Relaxed surfaces of NiAl6TiO12 (R3c)

Miller indices refer to the conventional cell with roughly a = 9.7 Å, c = 13.2 Å. A slab's termination, or an adsorbate's site, needn't be the most stable one. Unless it was free, the lattice is the bulk crystal's, which may come from another functional.

A (10-11) slab (24 Al, 4 Ni, 48 O and 4 Ti atoms), relaxed in r2SCAN with the first 33 atoms held:
80
Lattice="7.1053 0 0 -0.5309 7.0854 0 0 0 27.5749" pbc="T T F"
O 3.254 2.503 11.086
Al 5.101 1.877 11.298
Al 4.879 5.423 11.345
Al 1.548 1.816 11.363
Ti 1.259 5.425 11.363
O 6.806 1.648 12.002
O 5.279 3.726 12.035
O 3.004 5.067 12.035
O 2.084 0.186 12.068
Al 3.423 3.386 12.732
Al -0.13 3.352 12.769
Al 3.222 6.934 12.802
Ni -0.407 6.971 12.806
O 4.298 1.601 13.142
O 1.726 2.68 13.156
O 0.452 5.069 13.157
O 4.908 6.189 13.15
O 4.005 3.892 14.418
O 6.556 2.774 14.494
O 2.722 6.317 14.513
O 0.769 0.357 14.62
Al 1 5.648 14.832
Al 1.326 2.109 14.897
Ti 4.811 2.128 14.898
Al 4.553 5.604 14.879
O 1.356 3.964 15.536
O 5.299 0.415 15.569
O 2.992 1.697 15.602
O 6.275 5.332 15.569
Al 3.453 0.058 16.336
Al 7.006 0.123 16.266
Ni 3.145 3.674 16.34
Al 6.775 3.668 16.303
O 4.711 3.418 7.302
O 0.033 2.107 7.431
O 3.312 5.719 7.516
O 0.827 6.892 7.512
Ti 5.406 1.82 7.817
Al 1.756 1.501 7.947
Al 1.638 5.269 7.887
Al 4.976 5.077 7.955
O 1.887 3.437 8.293
O 3.524 1.23 8.374
O -0.278 4.819 8.385
O 5.286 6.953 8.378
Al -0.15 6.685 9.137
Al 0.228 3.191 9.186
Ni 3.639 3.154 9.241
Al 3.493 6.686 9.206
O 1.017 1.346 9.629
O 5.655 2.454 9.583
O 1.782 5.978 9.608
O 4.328 4.972 9.665
O 6.542 6.073 10.818
O 4.578 0.126 10.909
O 0.769 3.63 10.882
O 0.469 1.864 16.68
O 5.107 2.949 16.674
O 3.799 5.516 16.684
O 1.21 6.479 16.668
O 6.007 6.624 17.948
O 4.02 0.646 17.98
O 0.178 4.145 17.958
O 2.702 2.964 18.057
Al 1.015 2.282 18.449
Al 4.578 2.402 18.405
Al 4.349 5.901 18.464
Ti 0.748 5.921 18.551
O 6.272 2.126 19.123
O 4.752 4.207 19.137
O 1.577 0.673 19.242
O 2.495 5.5 19.152
Al 3.366 0.529 19.728
Al 2.828 3.729 19.706
Al 6.548 3.873 19.676
Ni 6.633 0.306 19.862
O 1.143 3.262 20.098
O -0.181 5.56 20.134
O 4.326 6.748 20.15
O 3.716 2.197 20.164

A (0001) slab (36 Al, 6 Ni, 72 O and 6 Ti atoms), relaxed in r2SCAN with the first 44 atoms held:
120
Lattice="9.6657 0 0 -4.8328 8.3707 0 0 0 27.4723" pbc="T T F"
Ti 0 0 11.326
Al 2.464 1.397 11.748
Al 7.224 1.436 11.748
Al 4.811 5.538 11.748
Ni 0 5.58 11.819
O 8.112 0.038 12.582
O 0.81 1.327 12.582
O 5.568 1.298 12.6
O -1.65 2.909 12.62
O 3.173 2.9 12.6
O 5.757 4.173 12.6
O 3.139 5.488 12.62
O 5.577 7.006 12.582
O -1.489 8.345 12.62
O 1.005 4.094 12.662
O -1.79 5.454 12.662
O 0.785 7.194 12.662
Al 0.013 2.746 13.472
Ti 4.833 2.79 13.525
Al -2.461 6.987 13.472
Al 2.448 7.008 13.472
Al -2.391 4.226 13.947
Al 2.369 4.187 13.947
Al 0.022 8.328 13.947
Ni 0 0 14.018
O 4.089 1.426 14.781
O 1.489 2.765 14.819
O 6.387 2.828 14.781
O -0.735 4.089 14.799
O 4.023 4.117 14.781
O -3.183 5.699 14.819
O 1.66 5.69 14.799
O -0.925 6.963 14.799
O 1.694 8.278 14.819
O -0.785 1.614 14.862
O 3.828 6.884 14.862
O -3.043 8.244 14.862
Al 2.461 1.406 15.671
Al 7.217 1.428 15.671
Al 4.82 5.537 15.671
Ti 0 5.58 15.724
Al -0.022 2.748 16.146
Al -2.442 7.016 16.146
Al 2.464 6.977 16.146
Ni 0 0 7.743
Al 4.816 0.07 8.153
O 5.704 1.496 8.18
O 3.277 2.683 8.18
O 0.768 4.13 8.228
Al 7.197 4.136 8.153
Al 2.486 4.165 8.153
O 5.518 4.191 8.18
O -1.64 5.641 8.228
O 0.872 6.97 8.228
O 0.837 1.518 8.313
O -1.521 2.734 8.271
O 3.226 5.686 8.271
O -3.937 6.887 8.313
O -1.705 8.321 8.271
O 3.1 8.337 8.313
Al 2.428 1.406 9.109
Al 7.234 1.4 9.109
Ti 0 5.58 9.125
Al 4.836 5.565 9.109
Al 0.011 2.732 9.374
Ni 4.833 2.79 9.417
Al -2.473 6.995 9.374
Al 2.462 7.014 9.374
O 1.678 0.1 10.443
O 6.456 0.107 10.407
O 8.74 1.403 10.443
O 1.698 2.726 10.407
O -0.759 4.201 10.37
O 6.345 5.537 10.407
O 1.574 5.612 10.37
O -0.815 6.928 10.37
O 4.08 6.868 10.443
O 3.872 1.315 10.46
O 6.591 2.696 10.46
O 4.036 4.36 10.46
Al -2.364 4.201 11.289
Al 2.377 4.223 11.289
Al -0.013 8.318 11.289
Ni 4.833 2.79 16.208
O 8.031 0.089 17.036
O 0.894 1.371 17.036
O 0.745 4.172 17.03
O -1.592 5.64 17.03
O 0.847 6.929 17.03
O 5.573 6.911 17.036
O 3.184 0.089 17.073
O 5.839 1.301 17.061
O 3.04 2.663 17.061
O 7.997 2.713 17.073
O 5.619 4.407 17.061
O 3.318 5.569 17.073
Al 2.386 4.15 18.043
Al -2.432 4.23 18.043
Al 0.046 8.362 18.043
Ti 0 0 18.058
Al 2.449 1.413 18.302
Al 7.217 1.414 18.302
Al 4.832 5.543 18.302
Ni 0 5.58 18.34
O 1.587 0.061 19.216
O 6.413 0.061 19.212
O 4.047 1.341 19.193
O 8.82 1.344 19.216
O 1.679 2.786 19.212
O 6.481 2.834 19.193
O 3.971 4.196 19.193
O 6.406 5.524 19.212
O 4.092 6.966 19.216
Al -0.018 2.853 19.293
O -1.016 4.204 19.269
O 1.7 5.389 19.269
Al 2.371 6.929 19.293
Al -2.353 6.96 19.293
O -0.684 7.149 19.269
Ti 4.833 2.79 19.851

A (01-12) slab (24 Al, 4 Ni, 48 O and 4 Ti atoms, net moment 0.5 μB), relaxed in r2SCAN with the first 36 atoms held:
80
Lattice="7.1053 0 0 0 9.6657 0 0 0 25.0628" pbc="T T F"
O 1.726 1.65 10.715
O 5.279 3.183 10.715
O 1.746 6.492 10.705
O 5.299 8.006 10.705
Al 3.423 2.442 10.942
Al 6.975 2.391 10.942
Al 3.453 7.202 10.966
Al 7.006 7.297 10.966
Ti 4.811 0 11.499
Ti 1.259 4.833 11.499
Al 4.879 4.845 11.485
Al 1.326 9.653 11.485
O 6.556 0.735 11.696
O 3.004 4.098 11.696
O 6.545 5.642 11.664
O 2.992 8.856 11.664
O 4.005 1.554 12.462
O 0.452 3.279 12.462
O 4.031 6.322 12.531
O 0.478 8.177 12.531
O 1.356 0.785 13.277
O 4.908 4.048 13.277
O 1.553 5.577 13.33
O 5.106 8.921 13.33
Ni 3.145 0 13.614
Al 6.775 0.022 13.584
Al 3.222 4.811 13.584
Ni 6.698 4.833 13.614
Al 1 2.448 14.028
Al 4.553 2.385 14.028
Al 1.017 7.205 14.042
Al 4.57 7.294 14.042
O 6.275 1.694 14.3
O 2.722 3.139 14.3
O 6.275 6.623 14.355
O 2.723 7.876 14.355
O 1.141 3.331 7.444
O 5.608 4.261 8.025
O 1.825 5.781 7.995
O 5.236 8.843 8.041
O 2.088 0.575 8.077
Al 0.326 4.661 8.225
Ni 3.486 4.839 8.327
Ni 7.054 9.626 8.418
Al 3.615 9.534 8.58
Al 1.626 2.217 8.657
Al 5.238 2.823 8.941
O 3.379 2.986 9.049
O 6.807 6.619 9.001
Al 1.51 7.171 9.005
Al 5.136 7.283 8.988
O 6.735 1.79 9.109
O 3.218 7.865 9.097
O 4.259 0.883 9.911
O 4.319 5.833 9.938
O 0.685 3.96 9.959
O 0.763 8.655 9.962
O 3.792 1.035 15.104
O 3.829 5.746 15.055
O 0.237 8.755 15.057
O 0.202 3.784 15.168
O 4.799 3.165 15.947
O 1.251 6.518 15.861
O 4.75 8.05 15.933
O 1.131 1.719 15.987
Al 6.403 2.271 16.013
Al 2.869 2.4 16.241
Al 6.394 7.186 16.21
Al 2.936 7.352 16.183
Al 0.848 4.892 16.401
Al 4.247 0.167 16.668
Ti 4.255 4.969 16.727
O 2.391 4.076 16.848
Ti 0.688 9.474 16.768
O 6.019 0.792 16.904
O 6.218 5.451 16.898
O 2.518 8.945 16.864
O 3.552 6.321 17.549
O 3.486 1.48 17.617
O 7.033 8.133 17.576

A (01-15) slab (60 Al, 10 Ni, 120 O and 10 Ti atoms), relaxed in r2SCAN with the first 82 atoms held:
200
Lattice="9.6657 0 0 4.8328 14.628 0 0 0 28.5589" pbc="T T F"
O 5.642 2.886 11.941
O 10.401 2.864 11.966
O 6.527 10.188 11.984
O 11.456 10.168 12.035
O 3.279 1.657 12.328
Al 7.217 11.895 12.34
Al 12.126 11.874 12.347
O 8.177 1.608 12.384
Al 4.845 4.508 12.363
Ti 9.666 4.565 12.4
Al 7.202 6.025 12.383
Al 2.442 6.061 12.371
O 3.908 8.928 12.36
O 8.661 8.871 12.444
Al 9.643 13.297 12.396
Ni 4.833 13.358 12.451
O 5.577 0.319 12.75
O 6.492 7.714 12.743
O 0.785 0.523 12.77
O 11.315 7.729 12.76
O 4.098 6.187 13.224
O 8.856 6.208 13.199
O 7.972 13.51 13.243
O 12.708 13.491 13.294
Al 2.448 0.589 13.598
Al 7.205 0.568 13.605
O 6.322 4.93 13.642
O 11.219 4.979 13.587
Al 9.653 7.83 13.622
Al 7.297 9.347 13.641
Al 12.057 9.384 13.629
O 10.59 12.25 13.619
Al 9.688 1.991 13.654
Ni 4.833 2.052 13.709
Ti 4.833 7.888 13.659
O 5.838 12.194 13.702
O 8.921 3.642 14.008
O 4.048 3.845 14.029
O 8.006 11.036 14.001
O 12.849 11.051 14.018
O 1.694 2.205 14.501
O 5.642 9.531 14.458
O 10.401 9.509 14.483
O 6.623 2.185 14.552
O 3.279 8.301 14.845
O 8.741 0.945 14.877
Al 2.385 3.911 14.857
Al 7.294 3.891 14.863
Al 4.811 5.313 14.913
O 8.177 8.252 14.9
Al 4.845 11.152 14.88
Ti 9.666 11.21 14.917
Al 7.202 12.669 14.899
Al 12.108 12.706 14.888
O 3.828 0.888 14.961
Ni 9.666 5.375 14.968
O 5.577 6.964 15.267
O 10.451 7.167 15.287
O 6.492 14.358 15.26
O 11.315 14.373 15.276
O 13.763 12.831 15.741
O 8.856 12.853 15.716
O 3.139 5.527 15.759
O 7.876 5.507 15.81
Al 7.224 1.4 16.146
O 5.757 4.267 16.135
Al 2.448 7.234 16.115
Al 7.205 7.213 16.122
O 11.219 11.624 16.103
Al 9.653 14.475 16.138
Al 2.464 1.363 16.158
O 10.671 4.21 16.219
Al 9.688 8.635 16.171
Ni 4.833 8.697 16.226
O 6.322 11.575 16.159
Ti 4.833 14.532 16.175
O 3.173 3.053 16.518
O 8.016 3.067 16.535
O 8.921 10.286 16.525
O 4.048 10.49 16.545
O 0.81 1.547 16.974
O 5.568 1.525 17
O 3.541 3.244 7.335
Ni 4.852 0.45 7.669
O 0.708 2.12 7.681
O 5.817 2.077 7.698
Al 2.423 2.27 8.137
O 3.057 0.566 8.213
O 8.058 0.463 8.285
Al 4.834 3.483 8.478
Al 9.771 0.75 8.568
O 5.683 13.75 8.613
Al 7.196 1.956 8.738
Ni 9.734 3.722 8.702
O 10.541 13.724 8.692
O 11.133 6.266 8.774
O 4.328 5.172 8.992
O 8.733 5.314 8.972
O 12.856 12.383 9
O 8.057 12.473 8.988
O 6.597 3.623 9.418
O 5.611 10.927 9.445
Al 12.052 10.9 9.361
Al 7.34 10.969 9.37
O 10.37 10.983 9.385
O 1.859 3.626 9.481
Al 12.057 14.014 9.625
Al 7.298 14.117 9.565
Al 2.677 5.304 9.655
Al 9.738 6.628 9.836
O 8.102 9.534 9.833
Ti 4.88 12.613 9.823
Al 9.691 12.601 9.805
O 8.731 2.32 9.897
O 3.982 2.403 9.922
O 3.274 9.546 9.906
Al 7.308 5.172 9.996
Ni 4.887 6.781 9.966
O 1.44 1.062 10.138
O 6.532 1.129 10.279
O 10.404 8.281 10.253
O 5.679 8.418 10.324
O 7.957 6.828 10.719
O 8.862 14.194 10.718
O 13.673 14.252 10.659
O 3.09 6.837 10.788
Al 4.845 9.904 10.938
Al 2.417 2.793 11.036
Ni 9.665 9.933 10.971
Ti 4.781 1.251 11.07
Al 7.296 8.527 11.075
Al 11.998 8.491 11.063
O 11.151 12.915 11.116
O 6.396 12.952 11.057
Al 9.644 1.21 11.201
Al 7.27 2.676 11.177
O 5.86 5.55 11.195
O 10.525 5.631 11.224
O 7.98 4.346 11.544
O 3.193 4.43 11.529
O 4.058 11.613 11.459
O 8.869 11.764 11.504
O 11.337 8.906 17.018
O 6.598 8.779 17.092
Al 12.055 10.602 17.238
Al 7.28 10.491 17.344
O 8.08 0.31 17.415
Al 7.312 4.696 17.353
Al 2.353 4.77 17.414
O 8.759 7.587 17.403
Al 4.851 11.941 17.383
O 3.325 0.257 17.476
Ti 4.812 3.297 17.498
Al 9.708 3.267 17.533
O 3.726 7.608 17.51
Ni 9.65 12.019 17.475
O 6.505 6.348 17.768
O 10.477 13.764 17.835
O 5.617 13.52 17.872
O 11.342 6.424 17.979
O 8.919 4.88 18.198
O 4.028 4.972 18.256
Al 4.851 6.535 18.343
O 12.85 12.101 18.27
O 7.89 12.035 18.41
O 1.605 3.64 18.638
O 6.42 3.677 18.61
Al 11.9 8.121 18.572
O 5.693 10.787 18.647
Al 4.837 0.611 18.665
Ni 9.674 0.629 18.688
Al 7.145 7.93 18.707
O 10.736 10.777 18.721
Ti 9.447 6.528 18.786
Al 12.086 13.916 18.819
Al 7.243 13.795 18.858
O 8.973 2.416 19.049
O 7.941 9.588 19.016
O 4.106 2.256 19.06
Al 7.297 2.293 19.149
Al 2.384 2.221 19.175
O 12.76 9.505 19.389
O 6.442 0.855 19.525
O 5.428 7.869 19.49
O 1.72 0.729 19.623
O 10.46 8.196 19.636
Al 9.597 9.733 19.625
Al 12.22 11.263 19.757
O 8.13 6.979 19.857
O 8.829 14.15 19.9
Ti 4.995 9.687 19.994
Al 7.291 11.126 19.985
O 13.538 14.101 19.969
O 6.569 12.747 20.426
O 11.36 12.732 20.36
Al 4.856 12.832 20.506
O 8.999 11.028 20.792
O 4.004 11.343 20.807
Ti 9.627 12.826 20.84
O 6.305 10.054 21.077
